Relaxed point defects in ZnTi6N4 (Cmcm)

Each is one defect in a periodic cell, named by the atoms that it adds and removes. Nearby atoms may have rearranged, and its site needn't be the most stable one. Unless it was free, the lattice is the bulk crystal's, which may come from another functional.

One interstitial P atom (N40PTi60Zn10), relaxed in r2SCAN with the lattice free:
111
Lattice="7.6776 -5.1006 0.0226 7.6777 5.1007 -0.0077 0.0156 -0.0473 16.0677" pbc="T T T"
Ti 15.323 -0.003 0.017
Ti 3.031 -0.005 0.063
Ti 6.151 0.004 0.058
N 6.122 -3.692 0.643
N 7.675 1.416 0.637
N 10.727 1.405 0.629
N 9.179 -3.687 0.663
N 4.59 1.413 0.662
Ti 4.589 -2.263 1.313
Ti 7.661 -2.248 1.28
Ti 10.73 -2.245 1.29
Ti 9.189 2.85 1.27
Ti 6.122 2.855 1.271
N 9.195 -0.922 1.934
N 12.264 -0.921 1.935
N 7.656 4.177 1.922
N 3.045 -0.93 1.96
N 6.127 -0.928 1.953
Ti 1.508 0.374 2.358
Ti 4.588 0.372 2.372
Ti 7.662 0.375 2.357
Ti 10.731 0.373 2.351
Ti 13.798 0.372 2.354
Zn 7.653 -3.438 3.997
Ti 3.047 -1.427 3.986
Ti 6.121 -1.418 3.988
Ti 9.195 -1.406 3.987
Ti 12.263 -1.407 3.992
Zn 3.044 1.671 3.976
Zn 6.123 1.666 3.982
Zn 9.19 1.656 3.984
Zn 12.265 1.652 3.987
Ti 7.65 3.686 3.973
Ti 1.51 0.379 5.598
Ti 4.577 0.381 5.595
Ti 7.655 0.381 5.611
Ti 10.728 0.38 5.62
Ti 13.797 0.377 5.622
N 3.041 -0.929 6.029
N 6.112 -0.916 6.022
N 9.187 -0.912 6.042
N 12.263 -0.914 6.048
N 7.658 4.182 6.02
Ti 4.579 -2.251 6.681
Ti 7.636 -2.238 6.673
Ti 10.724 -2.229 6.69
Ti 6.13 2.863 6.662
Ti 9.188 2.856 6.696
N 6.108 -3.687 7.348
N 9.15 -3.671 7.321
N 4.603 1.431 7.294
N 7.674 1.421 7.331
N 10.725 1.412 7.348
Ti 3.03 -0.005 7.911
Ti 6.148 -0.001 7.926
Ti 9.204 0.014 7.972
Ti 12.255 0.009 7.976
Ti 15.311 -0.006 7.97
N 4.584 -1.442 8.517
N 7.614 -1.369 8.579
N 10.722 -1.364 8.565
N 6.149 3.714 8.57
N 9.18 3.682 8.584
Ti 9.015 -2.763 9.137
Ti 4.707 2.335 9.122
Ti 6.088 -2.862 9.24
Ti 7.666 2.232 9.225
Ti 10.747 2.241 9.239
N 7.603 -4.17 9.934
N 6.173 0.945 9.879
N 9.219 0.933 9.927
N 12.256 0.917 9.925
P 2.99 1.065 10.034
Ti 4.723 -0.401 10.214
Ti 1.354 -0.484 10.347
Ti 7.701 -0.366 10.341
Ti 10.737 -0.395 10.343
Ti 13.777 -0.375 10.354
Zn 9.215 -1.673 12.026
Zn 12.303 -1.695 12.036
Zn 3.079 -1.618 12.029
Ti 12.272 1.345 12.038
Ti 9.263 1.415 12.034
Zn 7.593 3.402 12.047
Ti 7.624 -3.714 12.062
Zn 6.16 -1.662 12.058
N 4.621 0.016 12.075
Ti 6.115 1.278 12.083
Ti 3.127 1.338 12.317
Ti 1.486 -0.431 13.743
Ti 7.713 -0.411 13.741
Ti 10.751 -0.432 13.707
Ti 13.804 -0.405 13.725
Ti 4.625 -0.396 13.917
N 7.653 -4.206 14.149
N 9.231 0.897 14.123
N 12.273 0.885 14.134
N 6.173 0.896 14.195
N 3.052 0.866 14.265
Ti 6.125 -2.895 14.825
Ti 9.194 -2.898 14.848
Ti 7.678 2.202 14.814
Ti 10.76 2.195 14.817
Ti 4.627 2.239 14.87
N 6.143 3.65 15.438
N 7.676 -1.45 15.461
N 10.745 -1.452 15.458
N 9.211 3.643 15.453
N 4.603 -1.495 15.561
Ti 9.223 -0.046 16.073
Ti 12.277 -0.047 16.07
